Relaxed structures from a DFT study of Si on Ge's site next to a vacancy of O in GeO2 (P42/mnm)

They can include metastable forms, forms that only their symmetry keeps from distorting, and reference structures, such as a clean host or a free molecule. Many lattices were held, and may come from another functional. Learned potentials proposed many of the starting structures, and made any amorphous part.

A supercell with the defect (47 Ge, 95 O and 1 Si atoms, charge +2), relaxed in r2SCAN:
143
Lattice="0 8.8233 8.6103 8.8233 0 -8.6103 0 8.8233 -8.6103" pbc="T T T"
O 7.457 7.457 -14.354
Ge 8.812 8.812 -14.395
O 7.966 5.271 -12.903
Ge 6.624 6.623 -12.853
O 5.271 7.966 -12.903
O 7.964 9.669 -12.943
O 7.481 7.481 -11.461
Ge 4.412 8.831 -11.472
O 5.762 10.186 -11.481
O 7.473 11.904 -11.486
O 7.977 5.269 -10.042
Ge 6.617 6.617 -10.029
O 5.269 7.976 -10.042
O 3.553 9.697 -10.039
O 7.973 9.687 -10.05
Ge 6.633 11.028 -10.049
O 5.288 12.418 -10.041
O 7.956 14.154 -10.035
O 7.483 3.061 -8.611
O 5.76 5.759 -8.611
O 3.061 7.483 -8.611
O 7.479 7.478 -8.611
Ge 4.424 8.834 -8.611
O 5.762 10.193 -8.611
O 7.471 11.907 -8.611
Ge 8.818 13.234 -8.611
O 7.98 0.777 -7.316
O 0.777 7.98 -7.316
Ge 6.614 2.206 -7.193
O 5.266 3.549 -7.18
O 3.549 5.266 -7.18
O 7.977 5.269 -7.179
Ge 2.206 6.614 -7.193
Ge 6.617 6.617 -7.192
O 5.269 7.976 -7.179
O 3.553 9.697 -7.182
O 7.973 9.687 -7.171
Ge 2.225 11.048 -7.152
Ge 6.633 11.028 -7.172
O 5.288 12.418 -7.18
O 7.956 14.155 -7.186
Ge 6.512 15.335 -7.025
O 5.79 1.326 -5.758
O 7.498 3.034 -5.763
Ge 4.404 4.404 -5.754
O 1.326 5.79 -5.758
O 5.76 5.76 -5.765
O 3.034 7.498 -5.763
O 7.481 7.481 -5.76
O 1.338 10.161 -5.764
O 3.053 3.053 -5.748
Ge 4.412 8.831 -5.749
O 5.762 10.186 -5.74
O 3.059 11.882 -5.728
O 7.473 11.904 -5.735
Ge 4.382 13.205 -5.715
O 5.724 14.547 -5.646
Ge 6.623 6.623 -4.368
O 3.556 0.862 -4.301
Ge 6.625 2.204 -4.315
O 5.259 3.537 -4.324
O 0.862 3.556 -4.301
O 3.537 5.259 -4.325
O 7.966 5.271 -4.318
Ge 2.205 6.624 -4.315
O 0.846 7.964 -4.333
O 5.271 7.966 -4.318
O 3.556 9.685 -4.31
O 7.964 9.669 -4.278
Ge 2.192 11.016 -4.293
Ge 6.625 11.028 -4.295
O 0.862 12.379 -4.31
O 5.259 12.36 -4.286
O 3.537 14.082 -4.286
Ge 2.205 15.448 -4.295
O 5.724 5.723 -2.965
O 3.059 3.058 -2.883
Ge 0.008 4.412 -2.861
Ge 4.382 4.381 -2.895
O 1.363 5.762 -2.871
O 3.081 7.473 -2.876
O 7.457 7.457 -2.867
Ge 0.003 8.826 -2.883
Ge 4.42 8.83 -2.881
O 5.79 10.149 -2.853
O 1.344 10.167 -2.869
O 3.053 11.876 -2.862
Ge 0.007 13.243 -2.881
Ge 4.405 13.228 -2.857
O 1.326 14.613 -2.853
Ge 8.812 8.812 -2.826
O 7.498 11.857 -2.848
O 5.76 14.583 -2.846
O 3.034 16.321 -2.848
Ge 6.512 6.512 -1.585
Ge 2.225 2.225 -1.458
O 0.874 3.553 -1.429
O 3.595 5.288 -1.43
Ge 2.205 6.632 -1.438
O 0.864 7.973 -1.439
O 5.331 7.956 -1.424
O 3.568 9.661 -1.44
Ge 2.204 11.028 -1.432
Ge 6.614 11.029 -1.418
O 0.837 12.391 -1.439
O 5.266 12.372 -1.431
O 3.549 14.089 -1.431
Ge 2.206 15.437 -1.418
O 7.98 9.6 -1.295
O 0.777 16.804 -1.295
Si 0.206 0.206 0
O 1.376 1.376 0
O 3.059 3.059 0
Ge 0.01 4.424 0
Ge 4.367 4.367 0
O 1.371 5.762 0
O 5.889 5.889 0
O 3.084 7.471 0
Ge 0.003 8.826 0
Ge 4.411 8.819 0
O 1.351 10.175 0
O 5.742 10.174 0
O 3.057 11.881 0
Ge 4.408 13.232 0
O 1.35 14.566 0
O 0.873 3.553 1.428
O 3.595 5.288 1.43
Ge 2.205 6.632 1.438
O 0.864 7.973 1.439
O 5.331 7.956 1.424
O 3.568 9.661 1.439
Ge 2.204 11.028 1.432
O 0.837 12.391 1.439
Ge 0.008 4.412 2.861
O 1.363 5.762 2.87
O 3.081 7.473 2.875
Ge 0.003 8.826 2.882
Ge 4.42 8.831 2.881
O 1.344 10.167 2.868
Ge 0.007 13.243 2.881
O 0.846 7.964 4.332
Ge 2.192 11.016 4.293
O 1.338 10.161 5.763
